Relaxed crystal structures

Cu2As2O7 (C2/m), relaxed in r2SCAN+U:
{"group": "C2/m", "cell": {"a": 7.153, "b": 8.254, "c": 4.886, "beta": 110.78}, "sites": [["Cu", "4g", 0, 0.314, 0], ["As", "4i", 0.2085, 0, 0.4041], ["O", "2c", 0, 0, 0.5], ["O", "4i", 0.4002, 0, 0.7302], ["O", "8j", 0.2101, 0.1675, 0.2156]]}

Cu3BeO4 (P42/mmc), relaxed in PBE0:
{"group": "P4_2/mmc", "cell": {"a": 2.848, "c": 19.206}, "sites": [["Cu", "2a", 0, 0, 0], ["Cu", "4h", 0.5, 0.5, 0.1359], ["Be", "2e", 0, 0, 0.25], ["O", "4i", 0, 0.5, 0.0679], ["O", "4i", 0, 0.5, 0.2042]]}
